Relaxed structures: Immm Rb2PtS2(011) on F-43m AlP(110)

6 cells of Rb2PtS2(011) on 6 of AlP(110), with [100] along [001]; the film is strained by +0.0% and −4.9% in the plane and +2.6% along its normal. The learned potential PET-MAD placed the film on the substrate, for up to three pairs of terminations. DFT then relaxed up to 6 Å on each side of the interface, with the rest of the substrate held and the rest of the film rigid, and the same atoms of each slab alone.

The interface (60 Al, 60 P, 24 Pt, 48 Rb and 48 S atoms), relaxed in r2SCAN+rVV10:
240
Lattice="0 10.9272 0 -11.59 0 0 0 0 56" pbc="T T F"
P -7.732 1.223 6.799
P -3.868 1.223 6.799
P -0.005 1.223 6.799
P -7.732 6.686 6.799
P -3.868 6.686 6.799
P -0.005 6.686 6.799
Al -9.663 2.326 7.406
Al -5.799 2.326 7.406
Al -1.936 2.326 7.406
Al -9.663 7.79 7.406
Al -5.799 7.79 7.406
Al -1.936 7.79 7.406
Al -7.728 0.003 8.821
Al -3.864 0.003 8.821
Al -0.001 0.003 8.821
Al -7.728 5.467 8.821
Al -3.864 5.467 8.821
Al -0.001 5.467 8.821
P -9.66 4.099 8.915
P -5.797 4.099 8.915
P -1.934 4.099 8.915
P -9.66 9.562 8.915
P -5.797 9.562 8.915
P -1.934 9.562 8.915
P -7.727 1.342 10.814
P -3.863 1.342 10.814
P 0 1.342 10.814
P -7.727 6.806 10.814
P -3.863 6.806 10.814
P 0 6.806 10.814
Al -9.657 2.717 10.853
Al -5.794 2.717 10.853
Al -1.93 2.717 10.853
Al -9.657 8.181 10.853
Al -5.794 8.181 10.853
Al -1.93 8.181 10.853
Al -7.727 0 12.761
Al -3.863 0 12.761
Al 0 0 12.761
P -9.658 4.098 12.761
P -5.795 4.098 12.761
P -1.932 4.098 12.761
Al -7.727 5.464 12.761
Al -3.863 5.464 12.761
Al 0 5.464 12.761
P -9.658 9.561 12.761
P -5.795 9.561 12.761
P -1.932 9.561 12.761
P -7.727 1.366 14.692
P -3.863 1.366 14.692
P 0 1.366 14.692
Al -9.658 2.732 14.692
Al -5.795 2.732 14.692
Al -1.932 2.732 14.692
P -7.727 6.83 14.692
P -3.863 6.83 14.692
P 0 6.83 14.692
Al -9.658 8.195 14.692
Al -5.795 8.195 14.692
Al -1.932 8.195 14.692
Al -7.727 0 16.624
Al -3.863 0 16.624
Al 0 0 16.624
P -9.658 4.098 16.624
P -5.795 4.098 16.624
P -1.932 4.098 16.624
Al -7.727 5.464 16.624
Al -3.863 5.464 16.624
Al 0 5.464 16.624
P -9.658 9.561 16.624
P -5.795 9.561 16.624
P -1.932 9.561 16.624
P -7.727 1.366 18.556
P -3.863 1.366 18.556
P 0 1.366 18.556
Al -9.658 2.732 18.556
Al -5.795 2.732 18.556
Al -1.932 2.732 18.556
P -7.727 6.83 18.556
P -3.863 6.83 18.556
P 0 6.83 18.556
Al -9.658 8.195 18.556
Al -5.795 8.195 18.556
Al -1.932 8.195 18.556
P -9.662 4.07 20.513
P -5.79 4.071 20.512
P -1.931 4.071 20.519
Al -11.589 5.449 20.476
Al -7.727 5.441 20.46
Al -3.863 5.449 20.476
P -9.663 9.539 20.511
P -5.791 9.542 20.507
P -1.93 9.537 20.518
Al -7.728 10.907 20.459
Al -3.861 10.917 20.481
Al 0 10.918 20.48
P -11.587 1.368 22.434
P -7.724 1.376 22.383
P -3.861 1.363 22.438
P -11.578 6.831 22.423
P -7.728 6.843 22.381
P -3.874 6.836 22.419
Al -9.652 2.747 22.51
Al -5.793 2.745 22.505
Al -1.932 2.747 22.513
Al -9.654 8.218 22.507
Al -5.801 8.219 22.498
Al -1.929 8.196 22.5
Al -7.73 5.013 23.793
Al -7.727 10.468 23.786
Al -11.54 5.058 23.928
Al -3.913 5.079 23.94
Al -11.556 10.525 23.947
Al -3.884 10.521 23.956
P -5.827 3.943 24.547
P -1.935 4.018 24.519
P -5.819 9.415 24.545
P -1.924 9.416 24.533
P -9.624 3.939 24.561
P -9.629 9.412 24.557
Rb -7.584 1.237 27.337
Rb -1.818 6.696 27.371
Rb -7.611 8.471 27.494
Rb -7.604 4.819 27.617
Rb -1.787 2.977 27.698
Rb -1.776 10.307 27.765
S -10.762 1.179 28.183
S -4.99 6.646 28.195
S -5.019 10.325 28.246
S -5.024 2.998 28.283
S -10.839 4.859 28.254
S -10.819 8.458 28.27
Pt -9.928 3.012 29.438
Pt -4.152 1.192 29.522
Pt -4.136 4.835 29.475
Pt -9.934 6.654 29.494
Pt -4.142 8.477 29.453
Pt -9.913 10.293 29.453
S -9.02 1.199 30.649
S -3.261 3.022 30.745
S -9.051 4.817 30.708
S -3.236 6.666 30.665
S -9.037 8.48 30.711
S -3.268 10.279 30.737
Rb -0.631 1.189 31.325
Rb -6.451 3.008 31.337
Rb -0.656 4.842 31.322
Rb -6.441 6.652 31.307
Rb -0.644 8.466 31.338
Rb -6.458 10.296 31.311
Rb -3.522 1.194 33.557
Rb -9.317 3.015 33.557
Rb -3.522 4.836 33.557
Rb -9.317 6.657 33.557
Rb -3.522 8.478 33.557
Rb -9.317 10.3 33.557
S -6.711 1.185 34.175
S -0.916 3.006 34.175
S -6.711 4.827 34.175
S -0.916 6.649 34.175
S -6.711 8.47 34.175
S -0.916 10.291 34.175
Pt -0.039 1.184 35.417
Pt -5.834 3.005 35.417
Pt -0.039 4.826 35.417
Pt -5.834 6.647 35.417
Pt -0.039 8.469 35.417
Pt -5.834 10.29 35.417
S -4.958 1.184 36.659
S -10.753 3.005 36.659
S -4.958 4.826 36.659
S -10.753 6.648 36.659
S -4.958 8.469 36.659
S -10.753 10.29 36.659
Rb -8.147 1.176 37.278
Rb -2.352 2.998 37.278
Rb -8.147 4.819 37.278
Rb -2.352 6.64 37.278
Rb -8.147 8.461 37.278
Rb -2.352 10.282 37.278
Rb -10.999 1.194 39.541
Rb -5.204 3.015 39.541
Rb -10.999 4.836 39.541
Rb -5.204 6.657 39.541
Rb -10.999 8.478 39.541
Rb -5.204 10.3 39.541
S -2.598 1.185 40.159
S -8.393 3.006 40.159
S -2.598 4.827 40.159
S -8.393 6.649 40.159
S -2.598 8.47 40.159
S -8.393 10.291 40.159
Pt -7.516 1.184 41.402
Pt -1.721 3.005 41.402
Pt -7.516 4.826 41.402
Pt -1.721 6.647 41.402
Pt -7.516 8.469 41.402
Pt -1.721 10.29 41.402
S -0.845 1.184 42.644
S -6.64 3.005 42.644
S -0.845 4.826 42.644
S -6.64 6.648 42.644
S -0.845 8.469 42.644
S -6.64 10.29 42.644
Rb -4.034 1.176 43.262
Rb -9.829 2.998 43.262
Rb -4.034 4.819 43.262
Rb -9.829 6.64 43.262
Rb -4.034 8.461 43.262
Rb -9.829 10.282 43.262
Rb -6.918 1.177 45.466
Rb -1.123 2.999 45.466
Rb -6.918 4.82 45.466
Rb -1.123 6.641 45.466
Rb -6.918 8.462 45.466
Rb -1.123 10.283 45.466
S -10.117 1.176 46.123
S -4.322 2.997 46.123
S -10.117 4.818 46.123
S -4.322 6.639 46.123
S -10.117 8.46 46.123
S -4.322 10.282 46.123
Pt -3.419 1.174 47.344
Pt -9.214 2.995 47.344
Pt -3.419 4.817 47.344
Pt -9.214 6.638 47.344
Pt -3.419 8.459 47.344
Pt -9.214 10.28 47.344
S -8.354 1.176 48.588
S -2.559 2.997 48.588
S -8.354 4.819 48.588
S -2.559 6.64 48.588
S -8.354 8.461 48.588
S -2.559 10.282 48.588
Rb -11.572 1.169 49.175
Rb -5.777 2.99 49.175
Rb -11.572 4.811 49.175
Rb -5.777 6.632 49.175
Rb -11.572 8.453 49.175
Rb -5.777 10.274 49.175

The strained slab of Immm Rb2PtS2(011) alone (24 Pt, 48 Rb and 48 S atoms), relaxed in r2SCAN+rVV10:
120
Lattice="0 10.9272 0 -11.59 0 0 0 0 34.56" pbc="T T F"
Rb -7.592 1.182 6.559
Rb -1.798 3.002 6.558
Rb -7.593 4.825 6.561
Rb -1.798 6.645 6.557
Rb -7.593 8.466 6.557
Rb -1.797 10.287 6.562
S -10.807 1.182 7.08
S -5.013 3.003 7.079
S -10.808 4.824 7.081
S -5.012 6.646 7.079
S -10.807 8.466 7.079
S -5.012 10.288 7.079
Pt -4.147 1.182 8.334
Pt -9.942 3.003 8.335
Pt -4.147 4.824 8.334
Pt -9.942 6.645 8.335
Pt -4.146 8.467 8.334
Pt -9.941 10.287 8.334
S -9.052 1.181 9.575
S -3.258 3.003 9.574
S -9.053 4.824 9.576
S -3.257 6.646 9.574
S -9.052 8.466 9.575
S -3.258 10.288 9.575
Rb -0.646 1.182 10.219
Rb -6.441 3.002 10.22
Rb -0.646 4.821 10.222
Rb -6.44 6.642 10.22
Rb -0.645 8.464 10.22
Rb -6.441 10.286 10.219
Rb -3.53 1.184 12.434
Rb -9.325 3.006 12.434
Rb -3.53 4.827 12.434
Rb -9.325 6.648 12.434
Rb -3.53 8.469 12.434
Rb -9.325 10.29 12.434
S -6.72 1.176 13.052
S -0.925 2.997 13.052
S -6.72 4.818 13.052
S -0.925 6.639 13.052
S -6.72 8.46 13.052
S -0.925 10.282 13.052
Pt -0.047 1.174 14.294
Pt -5.842 2.996 14.294
Pt -0.047 4.817 14.294
Pt -5.842 6.638 14.294
Pt -0.047 8.459 14.294
Pt -5.842 10.28 14.294
S -4.967 1.175 15.536
S -10.762 2.996 15.536
S -4.967 4.817 15.536
S -10.762 6.638 15.536
S -4.967 8.459 15.536
S -10.762 10.281 15.536
Rb -8.155 1.167 16.154
Rb -2.36 2.988 16.154
Rb -8.155 4.809 16.154
Rb -2.36 6.631 16.154
Rb -8.155 8.452 16.154
Rb -2.36 10.273 16.154
Rb -11.008 1.184 18.418
Rb -5.213 3.006 18.418
Rb -11.008 4.827 18.418
Rb -5.213 6.648 18.418
Rb -11.008 8.469 18.418
Rb -5.213 10.29 18.418
S -2.607 1.176 19.036
S -8.402 2.997 19.036
S -2.607 4.818 19.036
S -8.402 6.639 19.036
S -2.607 8.46 19.036
S -8.402 10.282 19.036
Pt -7.524 1.174 20.279
Pt -1.729 2.996 20.279
Pt -7.524 4.817 20.279
Pt -1.729 6.638 20.279
Pt -7.524 8.459 20.279
Pt -1.729 10.28 20.279
S -0.854 1.175 21.52
S -6.649 2.996 21.52
S -0.854 4.817 21.52
S -6.649 6.638 21.52
S -0.854 8.459 21.52
S -6.649 10.281 21.52
Rb -4.042 1.167 22.139
Rb -9.837 2.988 22.139
Rb -4.042 4.809 22.139
Rb -9.837 6.631 22.139
Rb -4.042 8.452 22.139
Rb -9.837 10.273 22.139
Rb -6.927 1.168 24.343
Rb -1.132 2.989 24.343
Rb -6.927 4.811 24.343
Rb -1.132 6.632 24.343
Rb -6.927 8.453 24.343
Rb -1.132 10.274 24.343
S -10.126 1.166 25
S -4.331 2.988 25
S -10.126 4.809 25
S -4.331 6.63 25
S -10.126 8.451 25
S -4.331 10.272 25
Pt -3.428 1.165 26.22
Pt -9.223 2.986 26.22
Pt -3.428 4.807 26.22
Pt -9.223 6.628 26.22
Pt -3.428 8.45 26.22
Pt -9.223 10.271 26.22
S -8.363 1.167 27.465
S -2.568 2.988 27.465
S -8.363 4.809 27.465
S -2.568 6.631 27.465
S -8.363 8.452 27.465
S -2.568 10.273 27.465
Rb -11.581 1.159 28.052
Rb -5.786 2.98 28.052
Rb -11.581 4.801 28.052
Rb -5.786 6.623 28.052
Rb -11.581 8.444 28.052
Rb -5.786 10.265 28.052
